Relaxed structures: P-6m2 WC(10-10) on R-3m Ge4As2Te7(0001)

9 cells of WC(10-10) on 5 of Ge4As2Te7(0001), with [1-213] along [1-210]; the film is strained by +2.5% and −2.1% in the plane and −0.2% along its normal. The learned potential PET-MAD placed the film on the substrate, for up to three pairs of terminations. DFT then relaxed up to 6 Å on each side of the interface, with the rest of the substrate held and the rest of the film rigid, and the same atoms of each slab alone.

The interface (10 As, 45 C, 20 Ge, 35 Te and 45 W atoms), relaxed in r2SCAN+rVV10:
155
Lattice="4.1423 0 0 -2.0711 17.9366 0 0 0 48" pbc="T T F"
Te 0.001 0.001 7.259
Te 2.073 3.588 7.259
Te 0.001 7.176 7.259
Te 2.073 10.763 7.259
Te 0.001 14.35 7.259
As 0.001 2.392 8.796
As 2.072 5.979 8.796
As 0.001 9.566 8.796
As 2.072 13.154 8.796
As 0.001 16.741 8.796
Te 2.075 1.198 10.631
Te 0.004 4.785 10.631
Te 2.076 8.372 10.631
Te 0.004 11.96 10.631
Te 2.075 15.547 10.631
Ge 0 0 12.296
Ge 2.071 3.587 12.296
Ge 0 7.175 12.296
Ge 2.071 10.762 12.296
Ge 0 14.349 12.296
Te 0 2.392 14.091
Te 2.071 5.979 14.091
Te 0 9.566 14.091
Te 2.071 13.154 14.091
Te 0 16.741 14.091
Ge 2.071 1.196 15.804
Ge 0 4.783 15.804
Ge 2.071 8.37 15.804
Ge 0 11.958 15.804
Ge 2.071 15.545 15.804
Te 0 0 17.565
Te 2.071 3.587 17.565
Te 0 7.175 17.565
Te 2.071 10.762 17.565
Te 0 14.349 17.565
Ge 0 2.392 19.325
Ge 2.071 5.979 19.325
Ge 0 9.566 19.325
Ge 2.071 13.154 19.325
Ge 0 16.741 19.325
Te 2.071 1.196 21.038
Te 0 4.783 21.038
Te 2.071 8.37 21.038
Te 0 11.958 21.038
Te 2.071 15.545 21.038
Ge 0 0 22.834
Ge 2.071 3.587 22.834
Ge 0 7.175 22.834
Ge 2.071 10.762 22.834
Ge 0 14.349 22.834
Te -0.039 2.365 24.474
Te 2.019 5.936 24.499
Te 0.138 9.522 24.529
Te 1.974 13.16 24.513
Te -0.033 16.77 24.481
As 2.252 1.082 26.269
As 0.338 4.775 26.356
As 1.967 8.54 26.393
As 0.2 12.143 26.44
As 2.196 15.69 26.425
Te 2.078 3.488 28.034
Te -1.91 17.928 27.976
Te 0.32 7.203 28.114
Te 0.045 14.382 28.054
Te 2.063 10.869 28.176
C 1.311 3.867 30.071
C 1.24 7.842 30.08
C -0.817 9.876 30.137
C 1.315 11.844 30.115
C -0.761 13.842 30.089
C -0.778 17.812 30.117
C 3.37 1.899 30.16
C 3.377 5.878 30.157
C 1.289 15.817 30.207
W 1.29 1.864 30.83
W 3.379 3.866 30.819
W 1.289 5.858 30.821
W -0.817 7.864 30.817
W 1.263 9.848 30.824
W -0.768 11.845 30.837
W 1.315 13.847 30.825
W -0.786 15.845 30.847
W 1.265 17.821 30.805
C 0.257 0.885 32.503
C 2.326 2.878 32.502
C 0.262 4.868 32.498
C 2.316 6.867 32.5
C 0.246 8.858 32.496
C 2.321 10.848 32.511
C 0.258 12.84 32.5
C 2.333 14.833 32.517
C 0.252 16.832 32.514
W 2.325 0.884 33.343
W 0.254 2.877 33.34
W 2.322 4.872 33.337
W 0.25 6.864 33.338
W 2.32 8.855 33.34
W 0.252 10.849 33.344
W 2.327 12.841 33.342
W 0.257 14.834 33.347
W -1.814 16.829 33.346
C 3.361 1.88 35.016
C 1.29 3.873 35.016
C 3.361 5.866 35.016
C 1.29 7.859 35.016
C -0.781 9.852 35.016
C 1.29 11.845 35.016
C -0.781 13.838 35.016
C 1.29 15.831 35.016
C -0.781 17.824 35.016
W 1.288 1.883 35.857
W 3.359 3.876 35.857
W 1.288 5.869 35.857
W -0.783 7.862 35.857
W 1.288 9.855 35.857
W -0.783 11.848 35.857
W 1.288 13.841 35.857
W -0.783 15.833 35.857
W 1.288 17.826 35.857
C 0.249 0.885 37.523
C 2.32 2.878 37.523
C 0.249 4.871 37.523
C 2.32 6.864 37.523
C 0.249 8.857 37.523
C 2.32 10.85 37.523
C 0.249 12.842 37.523
C 2.32 14.835 37.523
C 0.249 16.828 37.523
W 2.322 0.887 38.38
W 0.251 2.88 38.38
W 2.322 4.873 38.38
W 0.251 6.866 38.38
W 2.322 8.858 38.38
W 0.251 10.851 38.38
W 2.322 12.845 38.38
W 0.251 14.837 38.38
W -1.82 16.83 38.38
C 3.356 1.883 40.082
C 1.285 3.876 40.082
C 3.356 5.869 40.082
C 1.285 7.862 40.082
C -0.786 9.855 40.082
C 1.285 11.848 40.082
C -0.786 13.841 40.082
C 1.285 15.834 40.082
C -0.786 17.826 40.082
W 1.287 1.884 40.809
W 3.358 3.877 40.809
W 1.287 5.87 40.809
W -0.785 7.863 40.809
W 1.287 9.856 40.809
W -0.785 11.849 40.809
W 1.287 13.842 40.809
W -0.785 15.835 40.809
W 1.287 17.828 40.809

The strained slab of P-6m2 WC(10-10) alone (45 C and 45 W atoms), relaxed in r2SCAN+rVV10:
90
Lattice="4.1423 0 0 -2.0711 17.9366 0 0 0 24" pbc="T T F"
C 3.262 1.933 6.691
C 1.191 3.926 6.691
C 3.262 5.919 6.691
C 1.191 7.912 6.691
C -0.881 9.905 6.691
C 1.191 11.898 6.691
C -0.88 13.891 6.691
C 1.191 15.884 6.691
C -0.881 17.877 6.691
W 1.191 1.933 7.294
W 3.262 3.926 7.294
W 1.191 5.919 7.294
W -0.88 7.912 7.294
W 1.191 9.905 7.294
W -0.88 11.898 7.294
W 1.191 13.891 7.294
W -0.88 15.884 7.294
W 1.191 17.877 7.294
C 0.155 0.936 9.004
C 2.226 2.929 9.004
C 0.155 4.922 9.004
C 2.226 6.915 9.004
C 0.155 8.908 9.004
C 2.226 10.901 9.004
C 0.155 12.894 9.004
C 2.226 14.887 9.004
C 0.155 16.88 9.004
W 2.226 0.936 9.834
W 0.155 2.929 9.834
W 2.226 4.922 9.834
W 0.155 6.915 9.834
W 2.226 8.908 9.834
W 0.155 10.901 9.834
W 2.226 12.894 9.834
W 0.155 14.887 9.834
W -1.916 16.88 9.834
C 3.262 1.932 11.51
C 1.191 3.925 11.51
C 3.262 5.918 11.51
C 1.191 7.911 11.51
C -0.88 9.904 11.51
C 1.191 11.897 11.51
C -0.88 13.889 11.51
C 1.191 15.883 11.51
C -0.88 17.875 11.51
W 1.19 1.934 12.351
W 3.261 3.927 12.351
W 1.19 5.92 12.351
W -0.882 7.913 12.351
W 1.19 9.906 12.351
W -0.882 11.899 12.351
W 1.19 13.892 12.351
W -0.881 15.885 12.351
W 1.19 17.878 12.351
C 0.151 0.936 14.017
C 2.222 2.929 14.017
C 0.151 4.922 14.017
C 2.222 6.915 14.017
C 0.151 8.908 14.017
C 2.222 10.901 14.017
C 0.151 12.894 14.017
C 2.222 14.887 14.017
C 0.151 16.88 14.017
W 2.224 0.938 14.875
W 0.153 2.931 14.875
W 2.224 4.924 14.875
W 0.153 6.917 14.875
W 2.224 8.91 14.875
W 0.153 10.903 14.875
W 2.224 12.896 14.875
W 0.153 14.889 14.875
W -1.918 16.882 14.875
C 3.257 1.934 16.576
C 1.186 3.927 16.576
C 3.257 5.92 16.576
C 1.186 7.913 16.576
C -0.885 9.906 16.576
C 1.186 11.899 16.576
C -0.885 13.892 16.576
C 1.186 15.885 16.576
C -0.885 17.878 16.576
W 1.188 1.935 17.303
W 3.259 3.928 17.303
W 1.188 5.921 17.303
W -0.883 7.914 17.303
W 1.188 9.907 17.303
W -0.883 11.9 17.303
W 1.188 13.893 17.303
W -0.883 15.886 17.303
W 1.188 17.879 17.303
